Relaxed crystal structures

TaW (Fd-3m), relaxed in r2SCAN:
{"group": "Fd-3m", "origin": 2, "cell": {"a": 6.449}, "sites": [["Ta", "8a", 0.125, 0.125, 0.125], ["W", "8b", 0.375, 0.375, 0.375]]}

TaW2 (Fd-3m), relaxed in r2SCAN:
{"group": "Fd-3m", "origin": 2, "cell": {"a": 7.454}, "sites": [["Ta", "8a", 0.125, 0.125, 0.125], ["W", "16d", 0.5, 0.5, 0.5]]}

Hf2Ta4W7 (R-3m), relaxed in r2SCAN:
{"group": "R-3m", "cell": {"a": 5.297, "c": 28.751}, "sites": [["W", "3a", 0, 0, 0], ["W", "18h", 0.8346, 0.1654, 0.2558], ["Ta", "6c", 0, 0, 0.1678], ["Hf", "6c", 0, 0, 0.3514], ["Ta", "6c", 0, 0, 0.4548]]}

Hf2Ta4W7 (R-3m), relaxed in BEEF-vdW:
{"group": "R-3m", "cell": {"a": 5.324, "c": 28.845}, "sites": [["W", "3a", 0, 0, 0], ["W", "18h", 0.8346, 0.1654, 0.2558], ["Ta", "6c", 0, 0, 0.1678], ["Hf", "6c", 0, 0, 0.3512], ["Ta", "6c", 0, 0, 0.4547]]}

Ta3W (Pm-3n), relaxed in r2SCAN:
{"group": "Pm-3n", "cell": {"a": 5.22}, "sites": [["W", "2a", 0, 0, 0], ["Ta", "6c", 0.25, 0, 0.5]]}

Hf2Ta5W6 (R-3m), relaxed in r2SCAN:
{"group": "R-3m", "cell": {"a": 5.298, "c": 29.04}, "sites": [["Ta", "3a", 0, 0, 0], ["W", "18h", 0.8345, 0.1655, 0.255], ["Ta", "6c", 0, 0, 0.1678], ["Hf", "6c", 0, 0, 0.352], ["Ta", "6c", 0, 0, 0.4553]]}

Ta4W (I4/m), relaxed in r2SCAN:
{"group": "I4/m", "cell": {"a": 7.349, "c": 3.255}, "sites": [["W", "2a", 0, 0, 0], ["Ta", "8h", 0.2077, 0.406, 0]]}

Hf2Ta4W6Si (R-3m), relaxed in r2SCAN:
{"group": "R-3m", "cell": {"a": 5.236, "c": 28.684}, "sites": [["Si", "3a", 0, 0, 0], ["W", "18h", 0.8344, 0.1656, 0.2574], ["Ta", "6c", 0, 0, 0.1666], ["Hf", "6c", 0, 0, 0.3514], ["Ta", "6c", 0, 0, 0.4544]]}

Hf4Ta5W10 (R3m), relaxed in r2SCAN:
{"group": "R3m", "cell": {"a": 5.321, "c": 42.127}, "sites": [["Ta", "3a", 0, 0, 0.0308], ["Ta", "3a", 0, 0, 0.9691], ["Ta", "3a", 0, 0, 0.6659], ["Ta", "3a", 0, 0, 0.3341], ["Ta", "3a", 0, 0, 0.2188], ["Hf", "3a", 0, 0, 0.1005], ["Hf", "3a", 0, 0, 0.8988], ["Hf", "3a", 0, 0, 0.4592], ["Hf", "3a", 0, 0, 0.5391], ["W", "3a", 0, 0, 0.7802], ["W", "9b", 0.4988, 0.5012, 0.0606], ["W", "9b", 0.5013, 0.4987, 0.9394], ["W", "9b", 0.4998, 0.5002, 0.499]]}

Hf2Ta4VW6 (R-3m), relaxed in r2SCAN:
{"group": "R-3m", "cell": {"a": 5.271, "c": 28.658}, "sites": [["V", "3a", 0, 0, 0], ["W", "18h", 0.8338, 0.1662, 0.2567], ["Ta", "6c", 0, 0, 0.1676], ["Hf", "6c", 0, 0, 0.3514], ["Ta", "6c", 0, 0, 0.4548]]}

Hf2Ta4VW6 (Cm), relaxed in r2SCAN:
{"group": "Cm", "cell": {"a": 9.099, "b": 5.268, "c": 10.04, "beta": 107.53}, "sites": [["W", "2a", 0, 0, 0], ["Ta", "2a", 0.1676, 0, 0.5089], ["Ta", "2a", 0.8332, 0, 0.5024], ["Hf", "2a", 0.3514, 0, 0.0568], ["Hf", "2a", 0.6483, 0, 0.9479], ["Ta", "2a", 0.4551, 0, 0.37], ["Ta", "2a", 0.5449, 0, 0.6388], ["V", "2a", 0.0897, 0, 0.7708], ["W", "4b", 0.3379, 0.2477, 0.7707], ["W", "2a", 0.9095, 0, 0.2354], ["W", "4b", 0.6611, 0.2483, 0.2353]]}

HfTaW2 (P3m1), relaxed in r2SCAN:
{"group": "P3m1", "cell": {"a": 5.371, "c": 8.818}, "sites": [["Ta", "1a", 0, 0, 0], ["Ta", "1a", 0, 0, 0.4991], ["Ta", "1b", "1/3", "2/3", 0.0607], ["Hf", "1b", "1/3", "2/3", 0.4355], ["Hf", "1c", "2/3", "1/3", 0.561], ["Hf", "1c", "2/3", "1/3", 0.9392], ["W", "3d", 0.8299, 0.1701, 0.2478], ["W", "3d", 0.1703, 0.8297, 0.7517]]}

HfTaW2 (R3m), relaxed in r2SCAN:
{"group": "R3m", "cell": {"a": 5.348, "c": 26.637}, "sites": [["Ta", "3a", 0, 0, 0], ["Ta", "3a", 0, 0, 0.5002], ["Ta", "3a", 0, 0, 0.1883], ["Hf", "3a", 0, 0, 0.3117], ["Hf", "3a", 0, 0, 0.6878], ["Hf", "3a", 0, 0, 0.8129], ["W", "9b", 0.5002, 0.4998, 0.2496], ["W", "9b", 0.4999, 0.5001, 0.7507]]}

HfTa2W3 (R3m), relaxed in r2SCAN:
{"group": "R3m", "cell": {"a": 5.322, "c": 13.268}, "sites": [["Hf", "3a", 0, 0, 0.291], ["Ta", "3a", 0, 0, 0.0428], ["Ta", "3a", 0, 0, 0.6667], ["W", "9b", 0.1666, 0.8334, 0.4999]]}

TaW (R-3m), relaxed in r2SCAN:
{"group": "R-3m", "cell": {"a": 5.273, "c": 13.155}, "sites": [["Ta", "3a", 0, 0, 0], ["Ta", "6c", 0, 0, 0.3765], ["W", "9d", 0.5, 0, 0.5]]}
